Relaxed structures from a DFT study of S in place of O at the 180° domain wall on (010) in polar orthorhombic (Pca21) Hf0.5Zr0.5O2

They can include metastable forms and reference structures, such as a clean host or a free molecule. Learned potentials proposed many of the starting structures, and made any amorphous part.

The defect with the wall at one place (Hf28O111SZr28), relaxed in r2SCAN+rVV10:
168
Lattice="5.0629 5.2509 0 -5.0629 5.2509 0 0.001 0.0001 35.2089" pbc="T T T"
O -1.222 1.372 0.222
O -3.772 6.502 0.228
O 1.291 6.502 0.228
O -1.222 6.623 0.222
Hf 0.077 2.808 1.144
Hf 0.077 8.059 1.144
Zr -2.457 5.075 1.154
Zr 2.605 5.075 1.154
O -3.103 3.276 2.098
O 1.96 3.275 2.098
O -0.558 4.567 2.126
O -0.558 9.818 2.126
O -0.541 1.943 2.871
O -3.081 5.911 2.896
O 1.982 5.911 2.896
O -0.541 7.194 2.87
Hf 0.118 0.186 3.841
Hf 0.118 5.438 3.841
Zr -2.411 7.721 3.838
Zr 2.651 7.721 3.838
O -1.136 3.879 4.802
O -3.68 4.035 4.799
O 1.382 4.035 4.798
O -1.136 9.129 4.802
O -1.133 1.254 5.214
O -1.133 6.504 5.214
O -3.682 6.662 5.215
O 1.381 6.663 5.215
Hf 0.128 2.823 6.163
Zr -2.406 5.107 6.175
Zr 2.657 5.107 6.175
Hf 0.127 8.073 6.165
O -3.089 3.318 7.141
O 1.975 3.317 7.138
O -0.543 4.571 7.167
O -0.541 9.823 7.165
O -0.535 1.948 7.868
O 1.988 5.949 7.894
O -3.074 5.951 7.896
O -0.536 7.199 7.869
Hf 0.148 0.21 8.86
Zr -2.376 2.498 8.855
Hf 0.148 5.456 8.862
Zr -2.382 7.75 8.857
O -1.101 3.892 9.828
O -3.646 4.066 9.827
O 1.417 4.064 9.822
O -1.1 9.153 9.824
O -1.098 1.272 10.236
O -1.097 6.532 10.232
O -3.647 6.69 10.231
O 1.417 6.694 10.227
Hf 0.164 2.841 11.202
Zr -2.366 5.133 11.199
Zr 2.686 5.13 11.197
Hf 0.167 8.106 11.171
O 2.022 3.333 12.154
O -3.064 3.352 12.174
O -0.484 4.613 12.164
O -0.521 9.842 12.199
O -0.497 1.973 12.912
O -3.035 5.964 12.917
O 2.004 5.993 12.903
O -0.495 7.237 12.891
Hf 0.183 0.203 13.898
Zr -2.391 2.502 13.892
Hf 0.16 5.515 13.872
Zr -2.311 7.772 13.871
O -1.104 3.962 14.762
O 1.478 4.122 14.787
O -3.631 4.06 14.907
O -1.065 9.172 14.886
O -3.605 6.697 15.231
O -1.073 1.305 15.255
O -1.093 6.545 15.265
O 1.426 6.695 15.283
Hf 0.24 2.939 15.961
Zr -2.361 5.115 16.279
Zr 2.723 5.154 16.297
Hf 0.137 8.069 16.291
O 2.119 3.313 17.111
O -0.479 4.639 17.117
O -3.097 3.288 17.271
O -0.519 9.823 17.288
O 1.922 5.893 18.025
O -0.553 7.192 18.008
S -0.291 2.117 18.108
O -2.97 5.787 18.082
Zr -2.565 7.645 18.926
Hf -0.002 5.385 18.968
Hf -5.012 5.216 19.12
Zr 2.457 7.667 19.052
O 1.273 3.967 19.943
O -1.281 3.857 19.992
O -1.262 9.028 19.963
O 1.282 9.151 20.024
O 3.789 6.408 20.388
O -3.781 6.504 20.446
O -1.255 6.46 20.352
O 1.232 6.541 20.398
Hf 0.019 2.729 21.3
Zr 2.524 5.008 21.348
Zr -2.481 5.038 21.375
Hf -0.017 7.958 21.363
O 1.889 3.193 22.279
O -0.598 4.501 22.316
O 1.883 8.455 22.3
O -0.632 9.742 22.306
O -0.623 1.877 23.043
O -3.154 5.821 23.136
O 1.887 5.834 23.096
O -0.655 7.113 23.072
Hf 0.011 0.125 24.028
Zr -2.534 7.647 24.042
Zr 2.546 7.649 24.028
Hf 0.013 5.37 24.051
O 1.236 3.831 24.97
O -1.28 3.948 24.967
O 3.782 3.949 24.963
O 1.236 9.08 24.97
O 1.259 1.329 25.425
O -1.251 6.46 25.428
O 3.817 6.457 25.412
O 1.266 6.576 25.413
Hf -0.027 2.76 26.347
Zr -2.558 5.032 26.35
Hf -0.024 8.012 26.34
Zr 2.513 5.034 26.35
O -1.902 3.231 27.29
O 0.619 4.524 27.316
O -1.901 8.483 27.29
O 0.617 9.774 27.319
O 0.615 1.905 28.073
O -1.908 5.86 28.096
O 3.161 5.863 28.092
O 0.617 7.153 28.068
Hf -0.024 0.144 29.04
Hf -0.026 5.395 29.037
Zr -2.556 7.672 29.036
Zr 2.506 7.672 29.037
O 1.241 3.84 29.989
O -1.277 3.981 29.987
O 3.785 3.982 29.987
O 1.241 9.09 29.99
O -1.277 1.359 30.415
O -3.824 6.464 30.414
O 1.238 6.464 30.411
O -1.276 6.61 30.415
Hf -0.014 2.778 31.357
Zr -2.545 5.059 31.368
Zr 2.517 5.059 31.368
Hf -0.014 8.029 31.357
O -1.878 3.257 32.309
O 0.637 4.542 32.332
O -1.878 8.508 32.309
O 0.637 9.793 32.332
O 0.659 1.925 33.082
O -1.867 5.88 33.111
O 3.196 5.879 33.112
O 0.659 7.175 33.082
Hf 0.023 0.173 34.054
Hf 0.023 5.424 34.054
Zr -2.507 7.69 34.053
Zr 2.556 7.69 34.053
O -1.195 3.875 34.982
O -3.74 3.997 34.98
O 1.323 3.997 34.98
O -1.195 9.126 34.982
